Relaxed structures: InP/GaP0.5Sb0.5 on InP(001)

Each layer is strained to the substrate's lattice, and an alloy is one quasirandom cell.

A superlattice of the two layers (Ga24In24P38Sb10), relaxed in r2SCAN:
96
Lattice="8.3226 0 0 0 8.3226 0 0 0 34.6081" pbc="T T T"
In 8.292 0.011 0.633
In 0.002 4.153 0.584
In 4.193 0.099 0.736
In 4.156 4.038 0.685
P 2.055 0.019 2.134
P 2.052 4.138 2.127
P 6.266 4.141 2.125
P 6.27 0.021 2.191
In 2.047 2.079 3.644
In 2.079 6.239 3.599
In 6.241 6.225 3.618
In 6.271 2.099 3.663
P 4.155 2.086 5.103
P 0.003 6.237 5.103
P 4.156 6.238 5.097
P 0.003 2.085 5.161
In 4.16 0 6.588
In 0 4.177 6.616
In 4.158 4.163 6.594
In 8.32 8.307 6.609
P 2.085 4.167 8.086
P 6.235 4.166 8.089
P 2.084 8.32 8.085
P 6.235 8.32 8.087
In 2.08 2.085 9.565
In 6.24 2.082 9.573
In 2.081 6.241 9.571
In 6.238 6.243 9.579
P 0.004 2.087 11.056
P 4.155 2.087 11.057
P 0.003 6.239 11.059
P 4.154 6.239 11.057
In 0.019 0.003 12.535
In 4.159 4.166 12.55
In 4.142 8.321 12.529
In 0 4.163 12.555
P 2.083 4.168 14.047
P 6.237 4.168 14.038
P 2.085 8.32 14.047
P 6.238 8.321 13.977
In 2.094 2.086 15.529
In 6.226 2.051 15.475
In 2.081 6.241 15.547
In 6.245 6.277 15.493
P 4.187 2.067 17.023
P 8.296 2.064 16.965
P 4.19 6.262 17.022
P 8.298 6.261 17.018
Ga 8.206 4.132 18.212
Ga 4.176 0 18.327
Ga 8.306 0.031 18.286
Ga 4.293 4.167 18.257
P 2.055 0.022 19.598
P 6.263 0.014 19.595
P 6.271 4.144 19.606
Sb 2.068 4.157 19.668
Ga 6.345 6.254 20.849
Ga 6.259 2.06 20.926
Ga 1.944 6.426 20.998
Ga 2.074 1.916 21.058
P 4.209 2.006 22.288
P 8.284 2.034 22.282
P 8.263 6.299 22.288
Sb 4.191 6.274 22.377
Ga 8.307 4.16 23.498
Ga 8.188 0.017 23.648
Ga 4.164 3.95 23.656
Ga 4.331 0.171 23.813
P 6.309 0.073 25.142
Sb 2.048 0.053 25.171
Sb 2.025 4.095 25.155
Sb 6.286 4.122 25.159
Ga 6.252 6.431 26.483
Ga 6.4 1.924 26.656
Ga 2.088 6.234 26.655
Ga 1.891 2.072 26.828
Sb 8.27 6.273 28.142
Sb 4.2 2.035 28.151
P 8.25 2.016 28.172
Sb 4.228 6.297 28.154
Ga 8.153 3.992 29.506
Ga 8.306 0.135 29.663
Ga 4.373 4.158 29.653
Ga 4.163 0.014 29.812
Sb 2.052 4.13 30.939
P 6.288 0.039 31.029
P 2.026 0.059 31.024
P 6.314 4.111 31.027
Ga 6.404 6.249 32.252
Ga 1.9 6.379 32.316
Ga 6.259 2.06 32.395
Ga 2.079 1.974 32.468
Sb 4.168 6.254 33.648
P 4.184 2.045 33.704
P 8.311 2.058 33.71
P 8.298 6.269 33.703
